Relaxed structures: Pbcn W2C(010) on I-42d CuInSe2(101)

3 cells of W2C(010) on 2 of CuInSe2(101), with [101] along [11-1]; the film is strained by +1.8% and +0.6% in the plane and −1.2% along its normal. The learned potential PET-MAD placed the film on the substrate, for up to three pairs of terminations. DFT then relaxed up to 6 Å on each side of the interface, with the rest of the substrate held and the rest of the film rigid, and the same atoms of each slab alone.

The interface (24 C, 20 Cu, 20 In, 40 Se and 48 W atoms), relaxed in r2SCAN+rVV10:
152
Lattice="-2.893 6.4874 0 -8.6791 -6.4874 0 0 0 50.4" pbc="T T F"
Se -7.294 -0.687 6.76
Se -1.508 -0.687 6.76
Se -9.864 -3.128 7.928
Se -6.971 3.359 7.928
In -8.242 1.174 8.136
In -2.456 1.174 8.136
In -5.763 -1.331 8.703
In -2.87 5.156 8.703
Se -10.252 0.78 9.663
Se -4.465 0.78 9.663
Cu -8.823 -3.772 9.985
Cu -5.93 2.715 9.985
Se -7.387 -1.92 10.698
Se -4.494 4.567 10.698
Cu -8.661 0.029 11.327
Cu -2.875 0.029 11.327
Se -7.245 1.921 11.854
Se -1.458 1.921 11.854
In -5.786 -2.544 12.649
In -2.893 3.944 12.649
Se -9.951 -0.599 13.296
Se -4.165 -0.599 13.296
In -8.679 -5.142 13.944
In -5.786 1.345 13.944
Se -7.233 -3.12 14.747
Se -4.34 3.367 14.747
Cu -8.679 -1.253 15.238
Cu -2.893 -1.253 15.238
Se -7.407 0.691 15.886
Se -1.621 0.691 15.886
Cu -5.786 -3.852 16.533
Cu -2.893 2.635 16.533
Se -10.126 -1.986 17.024
Se -4.34 -1.986 17.024
In -8.679 -6.451 17.828
In -5.786 0.037 17.828
Se -7.058 -4.506 18.475
Se -4.165 1.981 18.475
In -8.679 -2.562 19.122
In -5.786 3.925 19.122
Se -7.233 -0.54 19.926
Se -1.446 -0.54 19.926
Cu -8.679 1.327 20.417
Cu -2.893 1.327 20.417
Se -4.514 -3.216 21.065
Se -1.621 3.271 21.065
Cu -5.786 -1.272 21.712
Cu -2.893 5.216 21.712
Se -10.126 0.595 22.203
Se -4.34 0.595 22.203
In -8.679 -3.87 23.007
In -5.786 2.617 23.007
Se -7.058 -1.926 23.654
Se -4.165 4.561 23.654
In -8.679 0.018 24.301
In -2.893 0.018 24.301
Se -7.233 2.041 25.105
Se -1.446 2.041 25.105
Cu -5.786 -2.58 25.596
Cu -2.893 3.907 25.596
Se -10.3 -0.636 26.243
Se -4.514 -0.636 26.243
Cu -5.853 1.246 26.933
Cu -8.826 -5.301 26.982
Se -4.319 3.079 27.239
Se -7.393 -3.356 27.301
In -8.579 -1.185 28.123
In -3.068 -1.59 28.285
In -5.258 -3.344 28.837
Se -1.337 0.378 28.942
Se -7.072 0.722 28.917
In -2.874 2.465 29.329
Se -9.957 -2.14 30.261
Se -4.913 3.399 30.74
Cu -11.28 -0.22 30.769
Se -7.031 -4.678 31.073
Se -5.075 -0.56 31.24
Cu -6.223 1.459 31.83
Cu -8.265 -2.829 31.851
Cu -1.688 -0.902 31.98
C -1.95 0.859 32.909
C -8.604 -1.281 33.004
C -6.825 2.937 33.039
W -8.604 -5.441 33.115
W -10.669 -1.515 33.118
W -5.926 -3.747 33.164
W -6.589 -1.11 33.2
W -3.932 0.53 33.194
W -4.751 3.223 33.251
C -7.238 -4.639 34.539
W -2.228 2.249 34.548
C -3.288 4.057 34.505
W -8.332 -2.817 34.601
W -4.154 -2.127 34.637
W -1.578 -0.662 34.588
C -5.245 -0.304 34.599
W -9.005 0.053 34.611
W -6.407 1.484 34.61
W -8.522 -5.346 36.071
W -5.936 -3.881 36.071
C -9.627 -3.529 36.076
W -10.72 -1.708 36.061
C -2.858 -1.363 36.099
W -6.578 -1.025 36.096
W -3.975 0.439 36.088
C -7.7 0.795 36.097
W -4.606 3.322 36.115
W -8.334 -2.834 37.586
C -6.248 -2.459 37.624
W -4.165 -2.062 37.59
W -1.571 -0.67 37.596
C -11.066 -0.291 37.618
W -8.986 0.096 37.594
W -6.399 1.492 37.587
C -4.315 1.87 37.624
W -2.234 2.259 37.571
W -8.494 -5.296 39.092
W -5.924 -3.929 39.093
W -10.746 -1.767 39.093
C -8.656 -1.368 39.076
W -6.565 -0.971 39.092
W -3.995 0.396 39.093
C -1.906 0.795 39.076
C -6.728 2.957 39.076
W -4.636 3.354 39.092
C -7.211 -4.611 40.598
W -8.316 -2.791 40.597
W -4.179 -2.11 40.597
W -1.566 -0.628 40.597
C -5.283 -0.286 40.598
W -9.001 0.053 40.597
W -6.387 1.534 40.597
W -2.251 2.215 40.597
C -3.354 4.039 40.598
W -8.523 -5.328 42.099
W -5.897 -3.899 42.1
C -9.622 -3.532 42.117
W -10.719 -1.737 42.1
C -2.871 -1.37 42.117
W -6.594 -1.003 42.099
W -3.969 0.426 42.1
C -7.693 0.793 42.117
W -4.665 3.322 42.099
W -8.212 -2.63 43.418
W -4.278 -2.262 43.422
W -1.462 -0.468 43.418
W -9.099 -0.1 43.422
W -6.283 1.694 43.418
W -2.349 2.063 43.422
C -6.245 -2.45 43.699
C -11.067 -0.288 43.699
C -4.316 1.875 43.699

The strained slab of Pbcn W2C(010) alone (24 C and 48 W atoms), relaxed in r2SCAN+rVV10:
72
Lattice="-2.893 6.4874 0 -8.6791 -6.4874 0 0 0 24" pbc="T T F"
C -8.666 -1.365 6.635
C -1.916 0.798 6.635
C -6.738 2.96 6.635
W -8.614 -5.54 6.889
W -5.825 -3.676 6.889
W -10.647 -1.513 6.889
W -6.686 -1.216 6.889
W -3.897 0.649 6.889
W -4.757 3.109 6.889
C -7.22 -4.608 8.181
W -8.311 -2.803 8.24
W -4.2 -2.089 8.24
W -1.56 -0.64 8.24
C -5.291 -0.283 8.181
W -9.022 0.074 8.24
W -6.382 1.522 8.24
W -2.271 2.236 8.24
C -3.362 4.042 8.181
W -8.511 -5.325 9.739
W -5.928 -3.892 9.739
C -9.631 -3.527 9.728
W -10.75 -1.73 9.739
C -2.88 -1.365 9.728
W -6.582 -1 9.739
W -3.999 0.433 9.739
C -7.702 0.798 9.728
W -4.654 3.325 9.739
W -8.334 -2.828 11.24
W -4.178 -2.063 11.239
W -1.583 -0.666 11.24
W -9 0.1 11.239
W -6.405 1.497 11.24
W -2.249 2.262 11.239
C -6.256 -2.446 11.271
C -11.078 -0.284 11.271
C -4.327 1.879 11.271
W -8.505 -5.292 12.743
W -5.935 -3.925 12.744
W -10.756 -1.762 12.744
C -8.667 -1.363 12.727
W -6.576 -0.967 12.743
W -4.006 0.4 12.744
C -1.917 0.799 12.727
C -6.739 2.961 12.727
W -4.647 3.358 12.743
C -7.222 -4.607 14.249
W -8.327 -2.787 14.247
W -4.19 -2.105 14.248
W -1.576 -0.624 14.247
C -5.293 -0.282 14.249
W -9.012 0.057 14.248
W -6.398 1.538 14.247
W -2.261 2.22 14.248
C -3.365 4.043 14.249
W -8.533 -5.324 15.75
W -6.605 -0.999 15.75
W -4.676 3.326 15.75
W -5.908 -3.895 15.751
C -9.632 -3.528 15.768
W -10.73 -1.733 15.751
C -2.882 -1.365 15.768
W -3.979 0.43 15.751
C -7.704 0.797 15.768
W -8.223 -2.626 17.069
W -4.288 -2.258 17.073
W -1.472 -0.464 17.069
W -9.11 -0.096 17.073
W -6.294 1.698 17.069
W -2.36 2.067 17.073
C -6.256 -2.446 17.35
C -11.077 -0.284 17.35
C -4.327 1.879 17.35

The interface (24 C, 20 Cu, 20 In, 40 Se and 48 W atoms), relaxed in r2SCAN+rVV10:
152
Lattice="-2.893 6.4874 0 -8.6791 -6.4874 0 0 0 50.4" pbc="T T F"
Se -7.294 -0.687 6.733
Se -1.508 -0.687 6.733
Se -9.864 -3.128 7.901
Se -6.971 3.359 7.901
In -8.242 1.174 8.109
In -2.456 1.174 8.109
In -5.763 -1.331 8.676
In -2.87 5.156 8.676
Se -10.252 0.78 9.636
Se -4.465 0.78 9.636
Cu -8.823 -3.772 9.958
Cu -5.93 2.715 9.958
Se -7.387 -1.92 10.671
Se -4.494 4.567 10.671
Cu -8.661 0.029 11.3
Cu -2.875 0.029 11.3
Se -7.245 1.921 11.827
Se -1.458 1.921 11.827
In -5.786 -2.544 12.622
In -2.893 3.944 12.622
Se -9.951 -0.599 13.269
Se -4.165 -0.599 13.269
In -8.679 -5.142 13.917
In -5.786 1.345 13.917
Se -7.233 -3.12 14.721
Se -4.34 3.367 14.721
Cu -8.679 -1.253 15.212
Cu -2.893 -1.253 15.212
Se -7.407 0.691 15.859
Se -1.621 0.691 15.859
Cu -5.786 -3.852 16.506
Cu -2.893 2.635 16.506
Se -10.126 -1.986 16.997
Se -4.34 -1.986 16.997
In -8.679 -6.451 17.801
In -5.786 0.037 17.801
Se -7.058 -4.506 18.448
Se -4.165 1.981 18.448
In -8.679 -2.562 19.096
In -5.786 3.925 19.096
Se -7.233 -0.54 19.899
Se -1.446 -0.54 19.899
Cu -8.679 1.327 20.39
Cu -2.893 1.327 20.39
Se -4.514 -3.216 21.038
Se -1.621 3.271 21.038
Cu -5.786 -1.272 21.685
Cu -2.893 5.216 21.685
Se -10.126 0.595 22.176
Se -4.34 0.595 22.176
In -8.679 -3.87 22.98
In -5.786 2.617 22.98
Se -7.058 -1.926 23.627
Se -4.165 4.561 23.627
In -8.679 0.018 24.275
In -2.893 0.018 24.275
Se -7.233 2.041 25.078
Se -1.446 2.041 25.078
Cu -5.786 -2.58 25.569
Cu -2.893 3.907 25.569
Se -10.3 -0.636 26.217
Se -4.514 -0.636 26.217
Cu -5.722 1.348 26.845
Cu -8.81 -5.302 26.958
Se -7.444 -3.303 27.144
Se -4.233 3.136 27.407
In -2.772 -1.295 28.126
In -8.681 -1.227 28.144
Se -7.096 0.727 28.813
In -5.781 -3.735 29.028
Se -1.155 0.544 29.056
In -2.811 2.521 29.598
Se -4.739 -1.542 29.783
Se -10.024 -1.877 30.312
Se -7.184 -4.457 31.145
Cu -11.432 -0.153 31.216
Cu -7.186 0.403 31.185
Se -4.745 2.005 31.297
Cu -8.249 -2.423 31.948
Cu -4.515 -1.81 32.059
C -2.901 -1.119 33.005
C -7.684 0.939 33.024
C -9.732 -3.369 33.109
W -8.678 -5.097 33.298
W -5.815 -3.813 33.281
W -10.614 -1.51 33.327
W -3.905 0.648 33.327
W -4.854 3.565 33.329
W -6.723 -0.819 33.419
C -7.255 -4.41 34.584
W -8.359 -2.551 34.64
W -4.228 -1.927 34.625
W -1.606 -0.358 34.57
C -5.269 -0.035 34.633
W -9.043 0.212 34.644
W -6.429 1.788 34.62
W -2.336 2.407 34.611
C -3.407 4.281 34.557
W -8.502 -5.093 36.181
W -6 -3.727 36.181
W -10.827 -1.552 36.161
C -8.69 -1.167 36.175
W -6.564 -0.727 36.202
W -4.042 0.598 36.212
C -1.939 1.006 36.153
C -6.77 3.172 36.164
W -4.647 3.589 36.183
C -6.283 -2.24 37.629
C -11.107 -0.08 37.633
W -9.007 0.319 37.647
W -6.456 1.71 37.647
C -4.355 2.095 37.629
W -2.255 2.474 37.64
W -8.383 -2.63 37.65
W -4.191 -1.845 37.654
W -1.633 -0.45 37.655
W -8.56 -5.152 39.183
W -5.939 -3.64 39.185
C -9.66 -3.314 39.18
W -10.76 -1.477 39.185
C -2.91 -1.151 39.18
W -6.631 -0.827 39.183
W -4.01 0.685 39.185
C -7.732 1.011 39.18
W -4.703 3.498 39.183
C -7.249 -4.397 40.644
W -8.36 -2.552 40.631
W -4.212 -1.918 40.626
W -1.61 -0.389 40.631
C -5.32 -0.072 40.644
W -9.034 0.245 40.626
W -6.431 1.773 40.631
W -2.284 2.407 40.626
C -3.391 4.253 40.644
W -8.524 -5.011 42.224
W -5.97 -3.788 42.227
W -10.792 -1.626 42.227
C -8.694 -1.152 42.203
W -6.595 -0.686 42.224
W -4.041 0.537 42.227
C -1.944 1.01 42.203
C -6.766 3.173 42.203
W -4.667 3.639 42.224
W -8.236 -2.731 43.412
W -4.328 -1.742 43.417
W -1.486 -0.569 43.412
W -9.15 0.42 43.417
W -6.307 1.593 43.412
W -2.399 2.583 43.417
C -6.284 -2.233 43.735
C -11.106 -0.07 43.735
C -4.356 2.092 43.735

The strained slab of Pbcn W2C(010) alone (24 C and 48 W atoms), relaxed in r2SCAN+rVV10:
72
Lattice="-2.893 6.4874 0 -8.6791 -6.4874 0 0 0 24" pbc="T T F"
C -9.651 -3.318 6.669
C -2.901 -1.156 6.669
C -7.722 1.007 6.669
W -8.726 -5.116 7
W -5.755 -3.683 7
W -10.576 -1.52 7
W -6.797 -0.791 7
W -3.826 0.642 7
W -4.868 3.534 7
C -7.24 -4.399 8.163
W -8.305 -2.532 8.18
W -4.247 -1.942 8.18
W -1.554 -0.37 8.18
C -5.311 -0.074 8.163
W -9.069 0.22 8.18
W -6.376 1.793 8.18
W -2.318 2.383 8.18
C -3.383 4.25 8.163
C -8.687 -1.156 9.737
C -1.936 1.007 9.737
C -6.758 3.169 9.737
W -8.474 -5.066 9.779
W -6.006 -3.732 9.779
W -10.828 -1.57 9.779
W -6.545 -0.742 9.779
W -4.078 0.593 9.779
W -4.616 3.583 9.78
W -8.381 -2.616 11.237
C -6.276 -2.237 11.219
W -4.171 -1.858 11.237
W -1.631 -0.454 11.237
C -11.098 -0.075 11.219
W -8.992 0.305 11.237
W -6.453 1.709 11.237
C -4.347 2.088 11.219
W -2.242 2.467 11.237
W -8.551 -5.155 12.77
W -5.929 -3.643 12.772
C -9.651 -3.317 12.768
W -10.751 -1.481 12.772
C -2.901 -1.154 12.768
W -6.622 -0.83 12.77
W -4.001 0.682 12.772
C -7.722 1.008 12.768
W -4.694 3.495 12.77
C -7.24 -4.4 14.231
W -8.351 -2.555 14.218
W -4.203 -1.921 14.214
W -1.601 -0.393 14.218
C -5.311 -0.075 14.231
W -9.025 0.241 14.214
W -6.422 1.77 14.218
W -2.274 2.404 14.214
C -3.382 4.25 14.231
W -8.515 -5.014 15.812
W -5.961 -3.791 15.815
W -10.783 -1.629 15.815
C -8.685 -1.155 15.79
W -6.586 -0.69 15.812
W -4.032 0.534 15.815
C -1.935 1.007 15.79
C -6.756 3.17 15.79
W -4.657 3.635 15.812
W -8.227 -2.735 17
W -4.319 -1.745 17.004
W -1.477 -0.572 17
W -9.141 0.417 17.004
W -6.298 1.59 17
W -2.39 2.58 17.004
C -6.275 -2.236 17.323
C -11.097 -0.073 17.323
C -4.346 2.089 17.323

The interface (24 C, 20 Cu, 20 In, 40 Se and 48 W atoms), relaxed in r2SCAN+rVV10:
152
Lattice="-2.893 6.4874 0 -8.6791 -6.4874 0 0 0 50.4" pbc="T T F"
Se -7.071 -4.429 6.809
Se -4.178 2.059 6.809
Cu -8.678 -5.808 7.583
Cu -5.785 0.68 7.583
Cu -8.384 -3.112 8.178
Cu -5.491 3.376 8.178
Se -7.375 -0.758 8.357
Se -1.589 -0.758 8.357
In -8.797 1.386 9.001
In -3.01 1.387 9.001
Se -10.034 -3.203 9.816
Se -7.141 3.284 9.816
In -5.808 -1.179 10.405
In -2.915 5.309 10.405
Se -10.117 0.802 11.207
Se -4.331 0.802 11.207
Cu -8.679 -3.834 11.7
Cu -5.786 2.654 11.7
Se -7.407 -1.889 12.347
Se -4.514 4.598 12.347
Cu -8.679 0.055 12.994
Cu -2.893 0.055 12.994
Se -7.233 1.921 13.485
Se -1.446 1.921 13.485
In -5.786 -2.544 14.289
In -2.893 3.944 14.289
Se -9.951 -0.599 14.936
Se -4.165 -0.599 14.936
In -8.679 -5.142 15.584
In -5.786 1.345 15.584
Se -7.233 -3.12 16.387
Se -4.34 3.367 16.387
Cu -8.679 -1.253 16.878
Cu -2.893 -1.253 16.878
Se -7.407 0.691 17.526
Se -1.621 0.691 17.526
Cu -5.786 -3.852 18.173
Cu -2.893 2.635 18.173
Se -10.126 -1.986 18.664
Se -4.34 -1.986 18.664
In -8.679 -6.451 19.468
In -5.786 0.037 19.468
Se -7.058 -4.506 20.115
Se -4.165 1.981 20.115
In -8.679 -2.562 20.762
In -5.786 3.925 20.762
Se -7.233 -0.54 21.566
Se -1.446 -0.54 21.566
Cu -8.679 1.327 22.057
Cu -2.893 1.327 22.057
Se -4.514 -3.216 22.704
Se -1.621 3.271 22.704
Cu -5.786 -1.272 23.352
Cu -2.893 5.216 23.352
Se -10.126 0.595 23.843
Se -4.34 0.595 23.843
In -8.679 -3.87 24.647
In -5.786 2.617 24.647
Se -7.058 -1.926 25.294
Se -4.165 4.561 25.294
In -8.679 0.018 25.941
In -2.893 0.018 25.941
Se -7.192 2.012 26.748
Se -1.514 2.073 26.723
Cu -5.636 -2.508 27.177
Cu -2.958 3.954 27.287
Cu -8.362 -5.224 27.901
Se -10.142 -0.753 27.923
Se -4.386 -0.649 28.022
Cu -5.778 1.241 28.556
Se -7.125 -3.495 28.833
Se -4.491 3.28 28.961
In -7.572 -0.928 29.307
In -3.182 -1.447 30.4
Se -7.285 2.343 30.937
Se -1.733 0.841 31.025
Se -9.429 -1.854 31.081
In -7.152 -4.772 31.215
Se -5.722 -0.569 31.314
In -3.396 3.653 31.323
C -6.651 -2.861 32.972
W -4.669 -2.48 32.965
W -1.84 -0.915 33.017
W -6.584 1.209 33.039
C -4.616 1.571 32.998
C -2.777 5.856 33.029
W -8.603 -3.065 33.134
W -9.497 -0.367 33.133
W -2.655 1.742 33.173
C -3.248 -1.752 34.396
C -8.032 0.456 34.419
W -6.973 -1.373 34.541
W -4.331 0.051 34.543
C -1.292 2.603 34.503
W -8.873 -5.692 34.612
W -6.237 -4.248 34.574
W -5.039 2.956 34.559
W -2.424 4.41 34.572
W -8.684 -3.156 36.036
W -4.542 -2.479 35.963
W -1.953 -0.978 35.983
C -5.644 -0.654 36.02
W -9.341 -0.292 36.018
W -6.742 1.172 35.988
C -3.735 3.69 36.039
C -7.558 -4.96 36.053
W -2.602 1.876 36.051
W -8.875 -5.661 37.536
W -6.27 -4.27 37.533
W -6.944 -1.338 37.518
W -4.354 0.043 37.521
C -7.093 2.603 37.539
W -5.019 2.987 37.522
W -2.422 4.387 37.523
C -9.022 -1.721 37.561
C -2.271 0.424 37.553
W -8.7 -3.203 39.026
C -6.611 -2.804 39.009
W -4.519 -2.408 39.025
W -1.949 -1.041 39.026
W -9.341 -0.245 39.025
W -6.771 1.122 39.026
C -4.682 1.521 39.009
W -2.591 1.917 39.025
C -2.753 5.846 39.009
W -8.884 -5.708 40.53
W -6.27 -4.227 40.529
C -3.237 -1.723 40.531
W -6.955 -1.384 40.53
W -4.342 0.097 40.529
C -8.059 0.44 40.531
C -1.308 2.602 40.531
W -5.027 2.941 40.53
W -2.413 4.422 40.529
W -8.673 -3.173 42.033
W -4.548 -2.439 42.032
W -1.923 -1.011 42.033
W -9.37 -0.277 42.032
W -6.745 1.151 42.033
W -2.619 1.885 42.032
C -7.576 -4.969 42.05
C -5.647 -0.644 42.05
C -3.718 3.681 42.05
W -6.166 -4.067 43.351
W -7.054 -1.536 43.355
W -4.237 0.258 43.351
W -0.303 0.626 43.355
W -5.125 2.789 43.355
W -2.309 4.583 43.351
C -9.021 -1.724 43.632
C -2.27 0.438 43.632
C -7.092 2.6 43.632
